Relaxed crystal structures

Cs2SiO2F2 (Pnma), relaxed in r2SCAN:
{"group": "Pnma", "cell": {"a": 8.291, "b": 6.507, "c": 11.073}, "sites": [["Cs", "4c", 0.6744, 0.25, 0.4209], ["Cs", "4c", 0.9885, 0.25, 0.7095], ["Si", "4c", 0.2466, 0.25, 0.4046], ["F", "4c", 0.0486, 0.25, 0.424], ["F", "4c", 0.2962, 0.25, 0.5508], ["O", "8d", 0.2998, 0.0374, 0.3507]]}

CsLaSiO4 (Pnma), relaxed in r2SCAN:
{"group": "Pnma", "cell": {"a": 7.787, "b": 5.524, "c": 10.339}, "sites": [["Cs", "4c", 0.6226, 0.25, 0.4307], ["La", "4c", 1.0344, 0.25, 0.6724], ["Si", "4c", 0.1947, 0.25, 0.393], ["O", "4c", -0.0127, 0.25, 0.4187], ["O", "4c", 0.2734, 0.25, 0.5406], ["O", "8d", 0.2469, 0.0028, 0.3152]]}

CsLaSiO4 (P212121), relaxed in r2SCAN:
{"group": "P2_12_12_1", "cell": {"a": 5.636, "b": 7.788, "c": 10.32}, "sites": [["Cs", "4a", 0.0106, 0.1212, 0.0691], ["La", "4a", -0.0018, 0.2198, 0.6734], ["Si", "4a", 0.0264, 0.552, 0.1032], ["O", "4a", 0.0108, 0.4731, 0.9558], ["O", "4a", 0.0963, 0.7537, 0.0759], ["O", "4a", 0.2296, 0.0312, 0.3234], ["O", "4a", 0.248, 0.4732, 0.1875]]}

RbLaSiO4 (P212121), relaxed in r2SCAN:
{"group": "P2_12_12_1", "cell": {"a": 5.672, "b": 7.423, "c": 9.64}, "sites": [["Rb", "4a", 0.0074, 0.0989, 0.0837], ["La", "4a", 1.0147, 0.2505, 0.694], ["Si", "4a", 0.0194, 0.5222, 0.0827], ["O", "4a", 0.0055, 0.4416, 0.9241], ["O", "4a", 0.0853, 0.7355, 0.0641], ["O", "4a", 0.2308, -0.0119, 0.3364], ["O", "4a", 0.2415, 0.4398, 0.1716]]}

Rb4Si5O12 (P42/n), relaxed in r2SCAN:
{"group": "P4_2/n", "origin": 1, "cell": {"a": 10.65, "c": 6.192}, "sites": [["Rb", "8g", 0.3292, 0.063, 0.8746], ["Si", "2a", 0, 0, 0], ["Si", "8g", 0.1733, 0.0454, 0.3817], ["O", "8g", 0.1027, 0.0727, 0.1467], ["O", "8g", 0.1018, 0.1357, 0.5592], ["O", "8g", 0.3188, 0.0651, 0.3714]]}

CsLaSiO4 (P21/c), relaxed in r2SCAN:
{"group": "P2_1/n", "cell": {"a": 5.553, "b": 7.788, "c": 10.382, "beta": 92.35}, "sites": [["Cs", "4e", 0.2522, 0.3769, 0.5682], ["La", "4e", 0.2678, 0.9643, 0.327], ["Si", "4e", 0.2547, 0.8063, 0.6082], ["O", "4e", 0.2889, 0.0128, 0.5847], ["O", "4e", 0.0037, 0.7687, 0.6807], ["O", "4e", 0.496, 0.7397, 0.6892], ["O", "4e", 0.2434, 0.7288, 0.4608]]}

CsRbLa2Si2O8 (P21), relaxed in r2SCAN:
{"group": "P2_1", "cell": {"a": 5.714, "b": 7.538, "c": 9.771, "beta": 90.01}, "sites": [["Cs", "2a", 0.0009, 0.115, 0.8344], ["Rb", "2a", 0.4869, 0.9076, 0.3316], ["La", "2a", 0.0105, 0.2565, 0.4444], ["La", "2a", 0.4936, 0.7586, 0.9368], ["Si", "2a", 0.0284, 0.5367, 0.8296], ["Si", "2a", 0.4808, 0.4805, 0.3368], ["O", "2a", 0.0125, 0.4583, 0.6727], ["O", "2a", 0.1016, 0.745, 0.8102], ["O", "2a", 0.2239, 0.0097, 0.0927], ["O", "2a", 0.2491, 0.4548, 0.9185], ["O", "2a", 0.5003, 0.5555, 0.1788], ["O", "2a", 0.4029, 0.2724, 0.3168], ["O", "2a", 0.2701, 0.008, 0.5827], ["O", "2a", 0.2657, 0.5685, 0.4253]]}

CsAcSiO4 (P212121), relaxed in r2SCAN:
{"group": "P2_12_12_1", "cell": {"a": 5.77, "b": 7.828, "c": 10.054}, "sites": [["Cs", "4a", 0.0053, 0.1115, 0.0812], ["Ac", "4a", 0.0121, 0.2432, 0.6885], ["Si", "4a", 0.0175, 0.532, 0.0875], ["O", "4a", 0.0044, 0.4588, 0.934], ["O", "4a", 0.0733, 0.7367, 0.0701], ["O", "4a", 0.2291, 0.9973, 0.3354], ["O", "4a", 0.2393, 0.4561, 0.1719]]}

Rb6BaSi8O20 (P4/mbm), relaxed in r2SCAN:
{"group": "P4/mbm", "cell": {"a": 11.62, "c": 8.276}, "sites": [["Rb", "2c", 0, 0.5, 0.5], ["Rb", "4g", 0.2602, 0.7602, 0], ["Rb", "2a", 0, 0, 0], ["Rb", "4h", 0.2606, 0.7606, 0.5], ["Ba", "2b", 0, 0, 0.5], ["Si", "16l", 0.006, 0.6936, 0.1921], ["O", "16l", 0.9742, 0.798, 0.3013], ["O", "8k", 0.4086, 0.9086, 0.1965], ["O", "8k", 0.1288, 0.6288, 0.2413], ["O", "8i", 0.0193, 0.7307, 0]]}

CsRb5BaSi8O20 (Pm), relaxed in r2SCAN:
{"group": "Pm", "cell": {"a": 8.596, "b": 8.272, "c": 8.895, "beta": 105.31}, "sites": [["Rb", "1a", 0, 0, 0], ["Rb", "1a", 0.6893, 0, 0.5652], ["Cs", "1a", 0.137, 0, 0.5076], ["Rb", "1b", 0.4055, 0.5, 0.6146], ["Rb", "1b", 0.5244, 0.5, 0.1307], ["Rb", "1b", 0.0512, 0.5, 0.2285], ["Ba", "1b", 0.9103, 0.5, 0.6453], ["Si", "2c", 0.3642, 0.186, 0.2367], ["Si", "2c", 0.7481, 0.1872, 0.2491], ["Si", "2c", 0.2862, 0.1991, 0.8802], ["Si", "2c", 0.6532, 0.1992, 0.8927], ["O", "1a", 0.3027, 0, 0.2459], ["O", "1a", 0.8155, 0, 0.265], ["O", "1a", 0.284, 0, 0.8722], ["O", "1a", 0.651, 0, 0.8851], ["O", "2c", 0.557, 0.1763, 0.2455], ["O", "2c", 0.2728, 0.2464, 0.0572], ["O", "2c", 0.755, 0.2472, 0.0733], ["O", "2c", 0.4673, 0.2588, 0.8743], ["O", "2c", 0.7315, 0.2745, 0.7679], ["O", "2c", 0.1486, 0.2795, 0.7501], ["O", "2c", 0.8484, 0.2982, 0.3826], ["O", "2c", 0.3209, 0.2957, 0.3621]]}

CsRb5BaSi8O20 (Cm), relaxed in r2SCAN:
{"group": "Cm", "cell": {"a": 12.019, "b": 11.987, "c": 9.963, "beta": 125.14}, "sites": [["Cs", "2a", 0.5107, 0, 0.9574], ["Rb", "4b", 0.2847, 0.2117, 0.0019], ["Rb", "2a", 0.252, 0, 0.5521], ["Rb", "4b", 0.49, 0.2195, 0.5136], ["Ba", "2a", 0.6927, 0, 0.4086], ["Si", "2a", 0.2668, 0, 0.2023], ["Si", "2a", 0.8992, 0, 0.189], ["Si", "2a", 0.0868, 0, 0.8105], ["Si", "2a", 0.7194, 0, 0.7932], ["Si", "4b", 0.0931, 0.1861, 0.1988], ["Si", "4b", 0.9111, 0.1869, 0.7985], ["O", "2a", 0.4158, 0, 0.2494], ["O", "2a", 0.8333, 0, 0.2867], ["O", "2a", 0.2041, 0, 0.7869], ["O", "2a", 0.5605, 0, 0.6779], ["O", "4b", 0.1204, 0.3034, 0.282], ["O", "4b", 0.8687, 0.303, 0.7133], ["O", "2a", 0.148, 0, 0.0059], ["O", "2a", 0.783, 0, -0.0106], ["O", "4b", 0.0155, 0.1981, -0.0004], ["O", "4b", 0.2327, 0.1124, 0.2687], ["O", "4b", 0.9945, 0.1108, 0.2288], ["O", "4b", -0.0125, 0.1107, 0.735], ["O", "4b", 0.7803, 0.1111, 0.7578]]}

CsRb5BaSi8O20 (P1), relaxed in r2SCAN:
{"group": "P1", "cell": {"a": 8.512, "b": 8.615, "c": 10.053, "alpha": 116.38, "beta": 115.67, "gamma": 88.27}, "sites": [["Rb", "1a", 0.511, 0.511, 0.957], ["Cs", "1a", 0.0281, 0.4078, -0.0082], ["Rb", "1a", 0.5532, 0.0585, -0.014], ["Rb", "1a", 0.3159, 0.1806, 0.5641], ["Rb", "1a", 0.2744, 0.6548, 0.4915], ["Rb", "1a", 0.7816, 0.16, 0.495], ["Ba", "1a", 0.7284, 0.6043, 0.3931], ["Si", "1a", 0.3293, 0.1664, 0.1952], ["Si", "1a", 0.9255, 0.8481, 0.1925], ["Si", "1a", 0.1246, -0.0442, 0.7819], ["Si", "1a", 0.7134, 0.6537, 0.7805], ["Si", "1a", 0.9726, 0.2015, 0.1967], ["Si", "1a", 0.2939, 0.8106, 0.1892], ["Si", "1a", 0.7745, 0.01, 0.7911], ["Si", "1a", 0.0796, 0.6017, 0.7797], ["O", "1a", 0.4985, 0.3034, 0.2616], ["O", "1a", 0.8377, 0.7784, 0.2703], ["O", "1a", 0.2347, 0.011, 0.7144], ["O", "1a", 0.5358, 0.5225, 0.6977], ["O", "1a", 0.8864, 0.3683, 0.2493], ["O", "1a", 0.4312, 0.7051, 0.2598], ["O", "1a", 0.6504, 0.1377, 0.7515], ["O", "1a", 0.1371, 0.4215, 0.7078], ["O", "1a", 0.2199, 0.059, -0.0113], ["O", "1a", 0.8089, 0.7506, 0.9868], ["O", "1a", 0.891, 0.0813, -0.0067], ["O", "1a", 0.195, 0.7148, -0.0156], ["O", "1a", 0.1871, 0.2568, 0.2633], ["O", "1a", 0.384, 0.0143, 0.256], ["O", "1a", 0.9386, 0.0636, 0.2589], ["O", "1a", 0.132, 0.8183, 0.2405], ["O", "1a", 0.9184, -0.0102, 0.7173], ["O", "1a", 0.0964, 0.7386, 0.7109], ["O", "1a", 0.6753, 0.8067, 0.7175], ["O", "1a", 0.8654, 0.5639, 0.7273]]}

CsRb5BaSi8O20 (Pc), relaxed in r2SCAN:
{"group": "Pa", "cell": {"a": 11.876, "b": 11.862, "c": 10.079, "beta": 126.03}, "sites": [["Cs", "2a", 0.4934, 0.2508, 0.9684], ["Rb", "2a", 0.2617, 0.4723, 0.0016], ["Rb", "2a", 0.2678, 0.0152, -0.0087], ["Rb", "2a", 0.2676, 0.2433, 0.5561], ["Rb", "2a", 0.478, 0.5056, 0.5094], ["Rb", "2a", 0.5128, 0.0018, 0.5019], ["Ba", "2a", 0.7001, 0.2474, 0.4172], ["Si", "2a", 0.2751, 0.2462, 0.1997], ["Si", "2a", 0.9051, 0.2571, 0.1973], ["Si", "2a", 0.0745, 0.2451, 0.8018], ["Si", "2a", 0.7154, 0.2583, 0.8101], ["Si", "2a", 0.096, 0.4353, 0.2012], ["Si", "2a", 0.1012, 0.0621, 0.1988], ["Si", "2a", 0.8929, 0.4345, 0.7982], ["Si", "2a", 0.909, 0.0648, 0.8116], ["O", "2a", 0.4272, 0.2574, 0.2504], ["O", "2a", 0.8542, 0.235, 0.308], ["O", "2a", 0.173, 0.271, 0.7513], ["O", "2a", 0.561, 0.2177, 0.6979], ["O", "2a", 0.1441, 0.5567, 0.2759], ["O", "2a", 0.1225, 0.9532, 0.2991], ["O", "2a", 0.8794, 0.5522, 0.7217], ["O", "2a", 0.8135, 0.962, 0.7147], ["O", "2a", 0.1573, 0.2434, 0.0012], ["O", "2a", 0.7733, 0.2769, 1.0036], ["O", "2a", -0.0004, 0.4356, 0], ["O", "2a", 0.0301, 0.0305, 0.0054], ["O", "2a", 0.2312, 0.3538, 0.2639], ["O", "2a", 0.2478, 0.1292, 0.266], ["O", "2a", 1.0019, 0.3725, 0.2521], ["O", "2a", 0.998, 0.1527, 0.2018], ["O", "2a", 0.95, 0.3402, 0.7298], ["O", "2a", -0.0073, 0.1213, 0.741], ["O", "2a", 0.7443, 0.3805, 0.7523], ["O", "2a", 0.825, 0.1711, 0.8173]]}

CsRb5BaSi8O20 (Pm), relaxed in r2SCAN:
{"group": "Pm", "cell": {"a": 8.638, "b": 7.844, "c": 8.896, "beta": 103.36}, "sites": [["Cs", "1a", 0.0005, 0, 0.0002], ["Rb", "1a", 0.3439, 0, 0.3673], ["Rb", "1a", 0.546, 0, 0.0461], ["Rb", "1b", 0.3665, 0.5, 0.4902], ["Rb", "1b", 0.7781, 0.5, 0.1182], ["Rb", "1b", 0.9233, 0.5, 0.7286], ["Ba", "1b", 0.2861, 0.5, 0.1163], ["Si", "2c", 0.0341, 0.209, 0.4101], ["Si", "2c", 0.252, 0.2076, 0.7481], ["Si", "2c", 0.6109, 0.2038, 0.7333], ["Si", "2c", 0.6744, 0.2098, 0.4029], ["O", "1a", 0.0285, 0, 0.407], ["O", "1a", 0.2566, 0, 0.7512], ["O", "1a", 0.5871, 0, 0.7053], ["O", "1a", 0.6805, 0, 0.4048], ["O", "2c", 0.1195, 0.2821, 0.2845], ["O", "2c", 0.1288, 0.2654, 0.5861], ["O", "2c", 0.2042, 0.2835, 0.8949], ["O", "2c", 0.4289, 0.2708, 0.7314], ["O", "2c", 0.5353, 0.2758, 0.2664], ["O", "2c", 0.6494, 0.276, 0.5714], ["O", "2c", 0.737, 0.2549, 0.8829], ["O", "2c", 0.8508, 0.276, 0.3904]]}
